Relaxed point defects in CdHg2Se2S (Cm)

Each is one defect in a periodic cell, named by the atoms that it adds and removes. Nearby atoms may have rearranged, and its site needn't be the most stable one. Unless it was free, the lattice is the bulk crystal's, which may come from another functional.

One S vacancy (Cd8Hg16S7Se16, charge +2), relaxed in r2SCAN+rVV10:
47
Lattice="-2.5716 -8.5589 5.461 -2.5716 8.5589 5.461 -11.6012 0 -5.4797" pbc="T T T"
Se -10.342 -0.005 -3.238
Hg -10.842 -2.151 -1.779
Hg -3.869 -0.008 -1.753
Hg -10.877 2.128 -1.777
Se -6.467 -0.002 -1.362
Se -13.474 6.413 -1.355
Cd -13.612 -0.017 -0.15
Cd -7.15 -2.146 -0.005
Cd -0.074 -0.004 -0.03
Cd -7.177 2.146 -0.032
Cd -14.217 4.309 0.08
S -2.549 -0.003 0.405
S -9.641 -2.08 0.453
S -9.66 2.086 0.451
Hg -10.238 -4.253 1.595
Hg -10.215 4.262 1.613
Hg -3.185 -2.033 1.738
Hg -3.162 2.032 1.735
Hg -10.344 0.001 1.794
Se -12.818 -4.314 2.243
Se -5.763 2.258 2.232
Se -5.772 -2.239 2.277
Se -12.936 -0.018 2.325
Se -12.799 4.284 2.258
Hg -6.703 0.024 3.078
Hg -6.578 -4.347 3.744
Hg -13.389 -2.25 3.715
Hg -13.406 2.205 3.707
Hg -6.552 4.345 3.724
Se -9.147 -4.279 4.038
Se -9.123 4.289 4.049
Se -1.923 -2.237 4.061
Se -9.062 0.006 4.132
Se -16.06 2.127 4.082
Se -1.95 2.22 4.079
Cd -9.741 -2.169 5.442
Cd -9.753 2.18 5.441
Cd -2.619 -4.32 5.53
S -5.127 -4.382 5.848
S -5.126 4.389 5.845
S -12.213 -2.102 5.936
S -12.222 2.107 5.933
Hg -12.887 0.003 7.237
Hg -5.874 -2.753 7.541
Hg -5.905 2.758 7.522
Se -8.374 -2.121 7.699
Se -8.4 2.127 7.71

One S vacancy (Cd8Hg16S7Se16, charge -2), relaxed in r2SCAN+rVV10:
47
Lattice="-2.5716 -8.5589 5.461 -2.5716 8.5589 5.461 -11.6012 0 -5.4797" pbc="T T T"
Se -10.342 0.011 -3.254
Hg -10.863 -2.18 -1.821
Hg -11.094 2.092 -1.696
Se -13.505 -2.283 -1.412
Se -6.43 -0.016 -1.36
Cd -7.154 2.162 -0.029
Cd -7.127 -2.098 0.149
S -9.734 -6.406 0.41
S -2.574 -0.017 0.44
S -9.672 2.145 0.445
S -9.66 -2.169 0.457
S -9.644 6.384 0.479
Hg -3.327 2.123 1.67
Hg -10.352 -4.299 1.814
Hg -3.311 -2.112 1.762
Hg -10.214 -0.011 1.788
Hg -10.22 4.26 1.879
Se -12.984 -4.373 2.214
Se -12.869 4.193 2.228
Se -5.905 -6.324 2.298
Se -12.844 -0.08 2.296
Se -5.898 2.079 2.296
Se -5.858 -1.818 2.504
Hg -6.16 4.431 3.506
Hg -13.684 2.068 3.691
Hg -6.285 -4.135 3.762
Hg -13.584 -2.214 3.758
Se -2.033 6.309 4.006
Se -9.022 -4.228 4.106
Se -8.982 0.052 4.116
Se -2.139 1.944 4.172
Se -8.898 4.362 4.176
Hg -6.15 0.255 4.472
Cd -2.71 -4.489 5.343
Cd -9.787 2.186 5.444
Cd -2.647 8.477 5.36
Cd -9.699 -2.07 5.525
Cd -2.707 4.218 5.456
Cd -2.732 -0.255 5.569
S -5.203 4.357 5.904
S -5.14 -4.297 6.015
Hg -4.912 -1.556 6.643
Hg -6.005 1.913 6.605
Hg -12.841 -0.005 7.207
Se -7.997 -2.039 7.557
Hg -8.894 -0.082 9.059
Se -4.721 2.003 9.239

One S vacancy (Cd8Hg16S7Se16, charge -1, atomic moments summing to 0.6 μB), loosely relaxed in r2SCAN+rVV10:
47
Lattice="-2.5716 -8.5589 5.461 -2.5716 8.5589 5.461 -11.6012 0 -5.4797" pbc="T T T"
Se -10.346 -0.024 -3.258
Hg -10.91 -2.168 -1.74
Hg -11.036 2.074 -1.724
Se -6.446 -0.021 -1.36
Cd -7.127 -2.12 0.134
Cd -7.168 2.105 0.062
S -2.571 -0.003 0.447
S -9.66 -2.194 0.489
S -9.69 2.142 0.466
S -9.628 6.402 0.456
Hg -3.341 -2.124 1.734
Hg -3.275 2.162 1.704
Hg -10.309 -4.348 1.839
Hg -10.204 -0.022 1.797
Hg -10.255 4.285 1.849
Se -5.89 -6.398 2.25
Se -12.958 -4.371 2.216
Se -12.879 -0.069 2.242
Se -12.904 4.281 2.177
Se -5.846 1.986 2.391
Se -5.862 -1.864 2.481
Hg -6.229 4.37 3.483
Hg -13.587 2.118 3.619
Hg -6.354 8.451 3.647
Hg -6.295 -4.188 3.688
Hg -13.525 -2.21 3.739
Se -9.008 -4.307 4.148
Se -1.979 -2.229 4.082
Se -8.876 0.029 4.099
Se -8.923 4.346 4.143
Se -2.104 1.967 4.169
Hg -6.025 0.229 4.577
Cd -2.716 -4.439 5.375
Cd -9.775 2.144 5.385
Cd -2.681 4.269 5.356
Cd -9.689 -2.085 5.462
Cd -2.826 -0.21 5.561
S -12.284 2.141 5.844
S -5.17 4.356 5.854
S -5.166 -4.251 5.977
Hg -5.256 -1.55 6.717
Hg -5.927 2.039 6.813
Hg -12.847 0.004 7.198
Se -8.058 -2.068 7.569
Se -4.647 2.047 9.297
Se -4.579 -2.165 9.368
Cd -5.224 -0.052 10.827

One Se vacancy (Cd8Hg16S8Se15, charge +2), relaxed in r2SCAN+rVV10:
47
Lattice="-2.5716 -8.5589 5.461 -2.5716 8.5589 5.461 -11.6012 0 -5.4797" pbc="T T T"
Hg -3.907 -0.014 -1.69
Se -13.506 -6.337 -1.407
Hg -11.078 -2.636 -1.411
Se -6.551 -0.008 -1.359
Hg -11.11 2.632 -1.418
Se -13.504 6.364 -1.371
Cd -7.161 -2.183 0.006
Cd -7.164 2.168 -0.002
S -9.68 -6.37 0.43
S -9.661 6.355 0.415
S -9.636 -2.165 0.527
S -2.587 0.012 0.499
S -9.641 2.146 0.503
Hg -3.234 -2.189 1.656
Hg -3.249 2.215 1.652
Hg -10.242 -0.004 1.78
Hg -10.196 -4.308 1.909
Hg -10.207 4.285 1.876
Se -12.85 -4.305 2.198
Se -12.851 -0.003 2.201
Se -12.856 4.295 2.195
Se -5.796 -2.076 2.254
Se -5.805 2.062 2.254
Hg -6.285 -4.28 3.586
Hg -13.445 -2.118 3.621
Hg -13.439 2.104 3.628
Hg -6.316 4.263 3.578
Hg -6.405 -0.013 3.808
Se -2.003 -2.119 4.045
Se -9.038 0 4.115
Se -2.03 2.144 4.054
Se -8.944 4.28 4.136
Se -8.919 -4.29 4.153
Cd -9.713 -2.164 5.447
Cd -9.734 2.159 5.441
Cd -2.716 -4.246 5.465
Cd -2.649 0.006 5.457
Cd -2.742 4.267 5.477
S -5.178 -4.241 5.889
S -5.204 4.26 5.882
S -5.115 0.001 5.971
Hg -12.267 -0.015 7.034
Hg -5.763 -2.143 7.214
Hg -5.791 2.151 7.184
Se -8.364 -2.091 7.721
Se -8.384 2.076 7.717
Cd -5.501 0.023 10.36

One Se vacancy (Cd8Hg16S8Se15, charge -2), relaxed in r2SCAN+rVV10:
47
Lattice="-2.5716 -8.5589 5.461 -2.5716 8.5589 5.461 -11.6012 0 -5.4797" pbc="T T T"
Hg -8.265 -0.461 -3.303
Hg -11.017 1.286 -3.021
Hg -10.373 -1.674 -2.085
Hg -3.849 0.037 -1.788
Se -13.179 -1.994 -1.415
Se -6.45 -0.008 -1.292
Se -13.347 2.234 -1.336
Se -13.513 6.553 -1.227
Cd -14.094 -4.083 -0.031
Cd -7.237 2.155 0.034
Cd -7.147 -2.18 0.064
S -9.746 2.036 0.158
S -9.649 -2.176 0.488
S -2.651 0.093 0.49
S -9.666 6.377 0.505
S -9.8 -6.673 0.692
Hg -10.384 4.063 1.486
Hg -10.421 -4.327 1.629
Hg -10.239 0.064 1.657
Hg -3.082 -2.069 1.89
Hg -3.121 2.237 1.918
Se -5.77 -6.36 2.258
Se -12.966 -4.416 2.334
Se -5.728 -2.159 2.322
Se -12.874 0.018 2.258
Se -5.79 2.212 2.278
Se -12.9 4.291 2.349
Se -5.78 6.409 2.284
Hg -13.375 -2.186 3.664
Hg -6.43 0.031 3.686
Hg -6.448 -4.277 3.838
Hg -13.371 2.121 3.837
Hg -6.566 4.297 3.792
Se -1.93 -6.302 4.069
Se -9.082 -4.278 4.063
Se -9.072 0.033 4.111
Se -9.197 4.221 4.052
Cd -2.581 0.088 5.404
Cd -2.736 -8.379 5.483
Cd -9.753 -2.14 5.472
Cd -2.609 4.296 5.516
Cd -9.906 2.123 5.553
S -5.092 0.004 5.91
S -5.135 4.364 5.922
S -5.03 -4.193 5.961
Hg -5.705 2.176 7.16
Hg -5.704 -2.098 7.326

One Se vacancy (Cd8Hg16S8Se15, charge -1, atomic moments summing to 0.6 μB), relaxed in r2SCAN+rVV10:
47
Lattice="-2.5716 -8.5589 5.461 -2.5716 8.5589 5.461 -11.6012 0 -5.4797" pbc="T T T"
Hg -8.238 -0.145 -3.465
Hg -10.782 1.338 -2.607
Hg -10.396 -1.577 -2.194
Hg -3.856 0.008 -1.746
Se -13.188 -2.033 -1.412
Se -13.303 2.16 -1.38
Se -13.511 -6.332 -1.34
Se -6.505 -0.021 -1.343
Se -13.524 6.495 -1.247
Cd -14.128 -4.091 -0.013
Cd -7.143 -2.199 0.032
Cd -7.217 2.16 -0.009
Cd -14.159 4.235 0.036
S -9.739 2.059 0.175
S -9.665 -2.119 0.364
S -2.638 0.058 0.544
S -9.806 -6.587 0.64
S -9.737 6.439 0.568
Hg -10.359 4.082 1.534
Hg -10.415 -4.213 1.592
Hg -10.229 0.065 1.67
Hg -3.065 -2.169 1.89
Hg -3.151 2.261 1.913
Se -12.868 -0.029 2.249
Se -5.805 -6.371 2.305
Se -12.945 -4.45 2.33
Se -5.723 -2.164 2.284
Se -5.798 2.185 2.253
Se -5.803 6.39 2.304
Se -12.884 4.368 2.363
Hg -13.398 -2.213 3.713
Hg -6.411 0.007 3.686
Hg -13.371 2.107 3.746
Hg -6.493 -4.229 3.828
Hg -6.535 4.254 3.806
Se -9.128 -4.236 4.048
Se -9.065 0.003 4.101
Se -9.172 4.187 4.059
Cd -2.79 -8.434 5.4
Cd -2.594 0.039 5.396
Cd -9.812 -2.124 5.51
Cd -9.868 2.084 5.556
S -5.056 -4.199 5.949
S -5.096 0.009 5.919
S -5.092 4.28 5.926
Hg -5.757 2.146 7.228
Hg -5.742 -2.098 7.295

One Hg vacancy (Cd8Hg15S8Se16, charge -2), relaxed in r2SCAN+rVV10:
47
Lattice="-2.5716 -8.5589 5.461 -2.5716 8.5589 5.461 -11.6012 0 -5.4797" pbc="T T T"
Hg -7.616 -0.017 -3.495
Se -10.297 -0.002 -3.261
Hg -10.928 -2.137 -1.78
Hg -10.924 2.128 -1.777
Se -6.134 0.005 -1.373
Cd -7.116 -2.028 -0.069
Cd -7.126 2.035 -0.068
Cd -0.171 0.005 -0.024
S -2.663 -0.005 0.219
S -9.628 -2.141 0.435
S -9.635 2.143 0.441
S -9.635 -6.444 0.479
Hg -3.165 -1.996 1.634
Hg -3.171 1.984 1.631
Hg -10.252 -0.004 1.749
Hg -10.207 -4.296 1.778
Hg -10.213 4.302 1.775
Se -12.86 -4.269 2.235
Se -12.863 4.26 2.239
Se -5.79 -2.179 2.262
Se -12.877 0.001 2.253
Se -5.794 2.175 2.261
Hg -6.318 -4.463 3.555
Hg -6.32 4.459 3.551
Hg -13.519 -2.147 3.737
Hg -6.365 -0.004 3.704
Hg -13.511 2.138 3.755
Se -8.997 -4.267 4.142
Se -1.974 -2.148 4.078
Se -9.034 0 4.108
Se -1.974 2.15 4.071
Se -8.999 4.275 4.136
Cd -2.682 -4.301 5.46
Cd -2.665 0.004 5.463
Cd -2.685 4.293 5.466
Cd -9.65 -2.144 5.591
Cd -9.66 2.147 5.576
S -5.176 -4.294 5.908
S -12.204 -2.115 5.925
S -5.18 4.287 5.909
S -5.142 -0.003 5.95
Hg -5.987 -2.201 7.147
Hg -6.003 2.19 7.14
Se -8.443 -1.792 7.898
Se -8.458 1.795 7.887
Se -4.559 -2.141 9.514
Se -4.556 2.14 9.502

One Cd vacancy (Cd7Hg16S8Se16, charge -2), relaxed in r2SCAN+rVV10:
47
Lattice="-2.5716 -8.5589 5.461 -2.5716 8.5589 5.461 -11.6012 0 -5.4797" pbc="T T T"
Hg -7.887 0.016 -3.681
Se -10.493 -0.01 -3.52
Hg -10.852 -1.983 -1.85
Hg -10.864 1.972 -1.87
Hg -3.738 -0.014 -1.649
Se -6.44 0 -1.41
Cd -7.153 -2.134 -0.012
Cd -7.152 2.135 -0.014
S -9.657 -2.14 0.431
S -2.303 0.002 0.394
S -9.66 2.144 0.415
Hg -10.314 -4.316 1.706
Hg -3.099 -2.002 1.673
Hg -10.31 0.008 1.724
Hg -3.12 1.98 1.692
Hg -10.308 4.31 1.7
Se -5.749 -2.15 2.245
Se -12.911 -4.277 2.256
Se -12.893 -0.004 2.28
Se -5.763 2.147 2.251
Se -12.908 4.278 2.256
Hg -6.348 -4.311 3.718
Hg -13.701 -2.178 3.71
Hg -6.349 -0.008 3.729
Hg -13.716 2.175 3.688
Hg -6.352 4.316 3.721
Se -9.024 -4.268 4.07
Se -1.931 -2.164 4.103
Se -9.021 0.002 4.076
Se -1.937 2.173 4.109
Se -9.027 4.27 4.07
Se -2.054 -6.7 4.297
Se -2.051 6.711 4.297
Cd -2.606 -4.386 5.381
Cd -2.613 4.399 5.386
Cd -9.755 -2.135 5.467
Cd -2.645 0.001 5.467
Cd -9.751 2.136 5.472
S -5.116 -4.297 5.95
S -12.247 -2.112 5.89
S -12.248 2.121 5.876
S -5.142 -0.01 5.96
S -5.119 4.276 5.954
Hg -5.595 -2.211 7.376
Hg -5.612 2.161 7.37
Se -8.322 -2.124 7.693
Se -8.329 2.118 7.703

One interstitial S atom (Cd8Hg16S9Se16, charge -2), relaxed in r2SCAN+rVV10:
49
Lattice="-2.5716 -8.5589 5.461 -2.5716 8.5589 5.461 -11.6012 0 -5.4797" pbc="T T T"
Se -10.198 0.11 -3.155
Hg -10.861 -2.132 -1.972
Hg -10.938 2.188 -1.661
Se -13.413 -2.142 -1.525
Se -6.408 -0.038 -1.406
Se -13.548 -6.332 -1.312
Se -13.559 2.059 -1.318
Se -13.678 6.425 -0.922
Cd -7.129 2.159 -0.164
Cd -7.135 -2.14 0.013
Cd -0.091 0.133 0.151
S -9.626 -2.11 0.346
S -2.6 0.002 0.435
S -9.558 -6.404 0.507
S -9.561 2.164 0.481
Hg -10.219 -4.199 1.677
Hg -3.077 -2.137 1.696
Hg -10.217 -0.005 1.682
Hg -10.224 4.34 1.671
Hg -3.262 2.043 1.86
Se -5.734 -2.161 2.231
Se -5.895 2.107 2.159
Se -12.725 -4.393 2.297
Se -12.727 0.139 2.301
Se -12.781 4.182 2.304
Hg -6.387 -4.313 3.649
Hg -13.684 -2.129 3.606
Hg -6.329 -8.496 3.666
Hg -6.385 -0.039 3.662
Hg -6.336 4.186 3.68
Hg -13.488 2.109 3.826
Se -9.018 -4.221 4.047
Se -8.991 4.323 4.043
Se -9.02 -0.06 4.05
Cd -9.71 2.125 5.283
Cd -9.741 -2.143 5.459
Cd -2.744 -4.2 5.559
Cd -2.732 -0.08 5.554
Cd -2.671 4.155 5.604
S -5.289 -4.625 5.818
S -12.242 -2.123 5.801
S -5.281 0.331 5.815
S -5.178 4.275 5.905
S -3.457 -2.139 6.863
Hg -12.777 -0.027 7.145
Hg -5.819 -2.159 7.317
Hg -5.803 2.216 7.327
Se -8.444 2.138 7.594
Se -8.339 -2.155 7.716

One interstitial S atom (Cd8Hg16S9Se16, charge -1, atomic moments summing to 0.7 μB), relaxed in r2SCAN+rVV10:
49
Lattice="-2.5716 -8.5589 5.461 -2.5716 8.5589 5.461 -11.6012 0 -5.4797" pbc="T T T"
Se -10.221 0.093 -3.141
Hg -10.889 -2.138 -1.93
Hg -10.929 2.164 -1.63
Se -6.413 -0.03 -1.414
Se -13.658 6.437 -0.972
Cd -7.143 2.142 -0.132
Cd -7.15 -2.135 -0.017
Cd -0.086 0.133 0.154
S -9.639 -2.131 0.36
S -2.595 0.033 0.447
S -9.564 -6.41 0.512
S -9.578 2.134 0.515
Hg -10.22 -4.217 1.697
Hg -3.146 -2.132 1.669
Hg -10.239 -0.048 1.698
Hg -10.224 4.313 1.695
Hg -3.198 2.133 1.803
Se -5.767 -2.146 2.214
Se -5.83 2.136 2.154
Se -12.737 -4.401 2.316
Se -12.773 0.116 2.307
Se -12.789 4.191 2.316
Se -5.788 6.405 2.264
Hg -6.424 -4.306 3.605
Hg -6.414 0.004 3.61
Hg -6.337 -8.504 3.678
Hg -13.639 -2.137 3.662
Hg -6.337 4.192 3.694
Hg -13.486 2.126 3.839
Se -1.869 -2.141 3.94
Se -8.985 4.318 4.048
Se -1.947 -6.364 4.133
Se -9.031 -4.237 4.069
Se -9.034 -0.039 4.057
Se -1.958 2.074 4.143
Cd -9.703 2.14 5.324
Cd -2.68 -4.227 5.517
Cd -9.738 -2.135 5.452
Cd -2.725 -0.077 5.52
Cd -2.636 4.165 5.595
S -5.26 -4.467 5.789
S -12.251 -2.134 5.816
S -5.288 0.206 5.804
S -5.146 4.271 5.907
S -3.386 -2.171 6.935
Hg -12.8 -0.021 7.158
Hg -5.836 -2.126 7.291
Hg -5.769 2.179 7.254
Se -8.398 2.135 7.617

One interstitial Se atom (Cd8Hg16S8Se17, charge -2), loosely relaxed in r2SCAN+rVV10:
49
Lattice="-2.5716 -8.5589 5.461 -2.5716 8.5589 5.461 -11.6012 0 -5.4797" pbc="T T T"
Se -10.725 0.18 -3.204
Hg -10.654 -2.059 -1.838
Hg -4.135 0.042 -1.712
Se -6.696 0.151 -1.5
Se -13.394 -2.179 -1.38
Hg -10.819 2.282 -1.293
Cd -14.196 -4.286 0.043
Cd -7.201 -1.984 -0.034
Se -8.597 4.271 0.023
Cd -7.14 2.118 0.196
S -2.56 0.086 0.332
S -9.64 -6.094 0.429
S -9.643 -2.464 0.424
S -9.722 1.38 0.672
Hg -10.856 -7.997 1.589
Hg -10.886 -0.606 1.598
Hg -3.142 2.293 1.573
Hg -2.834 -2.054 1.697
Hg -10.356 4.254 1.824
Se -5.544 -1.851 2.041
Se -13.326 -0.177 2.241
Se -12.912 4.272 2.163
Hg -10.225 -4.285 2.339
Se -12.91 -4.29 2.36
Se -5.688 2.087 2.389
Hg -6.048 -4.247 2.826
Hg -13.213 2.026 3.639
Hg -6.555 4.299 3.57
Hg -6.713 -0.078 3.707
Se -9.264 -0.15 3.962
Se -1.94 2.216 3.986
Se -1.978 6.35 4.025
Se -8.342 -4.278 4.065
Hg -13.442 -2.31 4.14
Se -15.964 2.194 4.053
Se -9.094 4.271 4.229
Cd -2.667 0.035 5.221
Cd -9.764 1.97 5.443
Cd -2.775 4.256 5.407
S -5.116 -4.271 5.608
Cd -9.7 -2.144 5.632
S -5.144 -0.079 5.773
S -5.229 4.278 5.897
S -12.269 -1.381 6.047
Hg -5.677 -2.278 7.049
Hg -5.475 2.031 7.156
Se -8.155 1.882 7.554
Se -8.253 -2.069 7.831
Cd -5.223 0.006 10.704

One interstitial Hg atom (Cd8Hg17S8Se16, charge +2), loosely relaxed in r2SCAN+rVV10:
49
Lattice="-2.5716 -8.5589 5.461 -2.5716 8.5589 5.461 -11.6012 0 -5.4797" pbc="T T T"
Se -10.299 0.078 -3.257
Hg -10.884 -2.127 -1.916
Hg -11.1 2.004 -1.58
Se -13.507 -2.13 -1.4
Se -6.4 -0.003 -1.303
Cd -7.094 2.197 -0.077
Cd -7.212 -2.149 -0.046
Cd -0.166 0.028 0.023
S -9.698 -2.151 0.358
S -9.579 2.192 0.379
S -2.621 -0.019 0.474
S -9.551 6.398 0.769
Hg -3.31 2.17 1.541
Hg -10.111 -4.327 1.646
Hg -10.055 0.019 1.632
Hg -3.222 -2.133 1.785
Hg -10.229 -8.381 1.906
Se -12.774 0.36 2.022
Hg -10.24 4.06 1.951
Se -12.808 -4.563 2.079
Hg -12.887 -2.088 2.195
Se -5.816 -2.139 2.187
Se -5.835 2.176 2.226
Se -12.876 4.219 2.216
Hg -6.342 -4.296 3.576
Hg -6.381 -0.007 3.596
Hg -6.312 4.304 3.682
Hg -6.352 8.478 3.698
Hg -13.677 2.25 3.865
Se -2.057 2.264 3.916
Se -8.985 -4.26 4.005
Se -9.014 -0.02 4.027
Se -2.196 6.417 4.001
Se -8.94 4.271 4.167
Hg -14.095 -2.165 4.946
Cd -2.649 -4.352 5.293
Cd -9.722 -2.155 5.349
Cd -2.654 0.104 5.259
Cd -9.672 2.095 5.41
Cd -2.738 4.246 5.494
S -5.113 -4.287 5.813
S -5.11 0.037 5.812
S -12.163 2.089 5.835
S -5.195 4.306 5.939
Hg -5.872 -2.12 6.808
Hg -5.878 2.129 7.033
Se -8.357 -2.152 7.637
Se -8.404 2.06 7.704
Se -4.635 2.046 9.411

One interstitial Cd atom (Cd9Hg16S8Se16, charge +2), relaxed in r2SCAN+rVV10:
49
Lattice="-2.5716 -8.5589 5.461 -2.5716 8.5589 5.461 -11.6012 0 -5.4797" pbc="T T T"
Se -10.282 0.061 -3.275
Hg -10.766 -2.146 -1.963
Hg -3.844 -0.036 -1.729
Hg -11.071 1.9 -1.6
Se -6.479 -0.01 -1.339
Cd -7.16 -2.138 0.027
Cd -0.114 -0.026 -0.008
Cd -7.15 2.149 -0.026
S -9.642 2.213 0.422
S -9.705 -2.136 0.465
S -2.585 0.015 0.483
S -9.675 6.417 0.457
Cd -12.225 -2.141 0.959
Hg -3.358 -2.129 1.551
Hg -3.276 2.152 1.681
Hg -10.217 4.311 1.794
Hg -10.186 -4.51 1.86
Hg -10.192 0.225 1.858
Se -12.855 4.212 2.185
Se -12.926 -4.362 2.269
Se -5.847 -2.147 2.305
Se -12.92 0.069 2.286
Se -5.841 2.174 2.256
Se -5.844 6.414 2.263
Hg -6.357 -4.35 3.68
Hg -6.365 0.046 3.682
Hg -6.4 4.295 3.73
Hg -13.647 -2.167 3.847
Hg -13.662 2.368 3.85
Se -2.034 2.185 4.044
Se -2.057 6.423 4.039
Se -8.995 -4.253 4.132
Se -1.947 -2.131 4.072
Se -8.998 -0.024 4.134
Se -9.039 4.293 4.129
Cd -2.753 -4.345 5.415
Cd -2.736 0.087 5.431
Cd -9.726 2.134 5.434
Cd -2.686 4.308 5.448
Cd -9.77 -2.14 5.469
S -5.196 -4.269 5.925
S -5.184 0.006 5.92
S -12.219 2.074 5.872
S -5.155 4.279 5.949
Hg -5.857 -2.125 7.121
Hg -5.849 2.14 7.139
Hg -12.79 -0.03 7.237
Se -8.414 2.088 7.715
Se -4.621 2.104 9.511

S in place of one Hg atom (Cd8Hg15S9Se16, charge +2), loosely relaxed in r2SCAN+rVV10:
48
Lattice="-2.5716 -8.5589 5.461 -2.5716 8.5589 5.461 -11.6012 0 -5.4797" pbc="T T T"
Cd -11.655 0.009 -5.358
Se -10.305 -0.006 -3.099
Hg -10.822 -2.223 -1.706
Se -6.355 -0.001 -1.662
Hg -10.862 2.174 -1.678
Se -13.555 -6.409 -1.286
Se -13.488 2.17 -1.277
Se -13.553 6.425 -1.284
Se -13.448 -2.161 -1.228
Cd -6.996 -2.109 -0.03
Cd -7.018 2.103 -0.04
S -9.681 -6.35 0.448
S -9.682 6.382 0.439
S -9.492 -2.03 0.452
S -2.512 -0.045 0.521
S -9.508 2.049 0.467
Hg -10.286 -4.134 1.615
Hg -10.298 4.169 1.604
Hg -10.438 -0.004 1.736
Hg -2.977 1.989 1.824
Hg -2.935 -2.067 1.886
Se -12.858 -4.329 2.215
Se -5.646 -2.212 2.229
Se -5.662 2.251 2.217
Se -12.876 4.289 2.197
Se -12.979 -0.01 2.292
Hg -6.434 0.024 3.397
Hg -13.482 -2.242 3.658
Hg -13.479 2.197 3.67
Hg -6.571 -3.968 3.933
Hg -6.562 4.05 3.912
Se -9.017 0.001 4.014
Se -9.136 -4.243 4.072
Se -9.139 4.253 4.059
Cd -9.792 -2.066 5.407
Cd -9.798 2.074 5.384
Cd -2.761 -4.265 5.506
Cd -2.692 0.01 5.467
Cd -2.776 4.274 5.48
S -5.237 -0.019 5.771
S -5.234 -4.267 6.035
S -5.243 4.241 6.044
Hg -13.056 0.013 6.848
Hg -5.47 -2.029 7.265
Hg -5.423 1.973 7.251
Se -8.541 -1.884 7.828
Se -8.538 1.866 7.809
S -9.131 0.016 8.864

S in place of one Hg atom (Cd8Hg15S9Se16, charge +1, atomic moments summing to 0.7 μB), relaxed in r2SCAN+rVV10:
48
Lattice="-2.5716 -8.5589 5.461 -2.5716 8.5589 5.461 -11.6012 0 -5.4797" pbc="T T T"
Hg -7.664 0.011 -3.531
Se -10.303 -0.005 -3.224
Hg -10.873 -2.124 -1.762
Hg -10.887 2.099 -1.753
Se -13.504 -2.175 -1.285
Se -6.379 0.018 -1.268
Se -13.522 2.165 -1.32
Cd -7.171 -2.112 0.028
Cd -7.191 2.136 0.04
Cd -0.182 -0.007 0.062
S -9.675 -6.459 0.484
S -9.652 -2.138 0.471
S -2.641 -0.037 0.473
S -9.67 2.145 0.479
S -9.68 6.481 0.482
Hg -10.335 4.314 1.643
Hg -10.316 -4.294 1.66
Hg -10.345 -0.004 1.695
Hg -3.113 1.983 1.823
Hg -3.083 -2.048 1.861
Se -12.891 -4.293 2.28
Se -5.745 -2.244 2.261
Se -12.92 -0.008 2.269
Se -5.754 2.259 2.264
Se -12.904 4.27 2.271
Hg -6.367 0.006 3.543
Hg -13.486 -2.152 3.717
Hg -13.485 2.126 3.72
Hg -6.514 -4.121 3.914
Hg -6.502 4.162 3.91
Se -9.001 0.015 3.996
Se -1.96 -6.451 4.15
Se -9.104 -4.296 4.078
Se -9.098 4.328 4.053
Se -1.961 6.435 4.15
Cd -9.823 -2.086 5.314
Cd -9.822 2.128 5.3
Cd -2.668 -4.311 5.502
Cd -2.634 0.004 5.46
Cd -2.678 4.289 5.489
S -5.147 -0.022 5.826
S -5.157 -4.344 5.999
S -5.162 4.305 6.013
Hg -5.537 -2.124 7.204
Hg -5.534 2.062 7.203
Se -8.327 -1.949 7.59
Se -8.323 1.969 7.579
S -8.764 0.02 8.572

S in place of one Cd atom (Cd7Hg16S9Se16, charge +2), loosely relaxed in r2SCAN+rVV10:
48
Lattice="-2.5716 -8.5589 5.461 -2.5716 8.5589 5.461 -11.6012 0 -5.4797" pbc="T T T"
Se -10.347 0.008 -3.581
Hg -3.89 -0.018 -1.699
Hg -11.13 2.403 -1.707
Hg -11.116 -2.443 -1.649
Se -6.539 0.005 -1.392
Cd -7.192 -2.154 -0.043
Cd -7.204 2.153 -0.036
S -9.711 2.066 0.348
S -9.694 -2.065 0.378
S -9.638 -6.355 0.47
S -2.667 0.027 0.469
S -9.644 6.352 0.459
Hg -3.342 -2.052 1.645
Hg -3.362 2.1 1.654
Hg -10.134 4.154 1.75
Hg -10.101 -4.174 1.774
Hg -10.215 0.012 1.821
Se -12.785 -4.298 2.176
Se -12.858 -0.019 2.178
Se -12.809 4.282 2.185
Se -5.823 -6.411 2.337
Se -5.892 -2.178 2.26
Se -5.91 2.162 2.27
Se -5.822 6.394 2.335
Hg -13.286 -2.159 3.647
Hg -13.219 2.104 3.643
Hg -6.412 -0.02 3.664
Hg -6.323 -4.269 3.83
Hg -6.346 4.246 3.827
Se -8.983 -4.273 4.123
Se -2.084 -2.224 4.055
Se -16.004 -1.918 4.111
Se -15.991 1.906 4.132
Se -2.095 2.228 4.058
Se -9.005 4.272 4.1
Se -9.039 0.001 4.152
S -16.54 0.03 5.442
Cd -2.603 0.002 5.399
Cd -2.678 -4.39 5.488
Cd -9.703 -2.16 5.499
Cd -9.696 2.162 5.499
Cd -2.681 4.403 5.48
S -5.096 0.012 5.878
S -5.122 -4.246 6.065
S -5.129 4.279 6.057
Hg -5.881 -2.028 7.143
Hg -12.601 -0.012 7.086
Hg -5.892 2.067 7.106
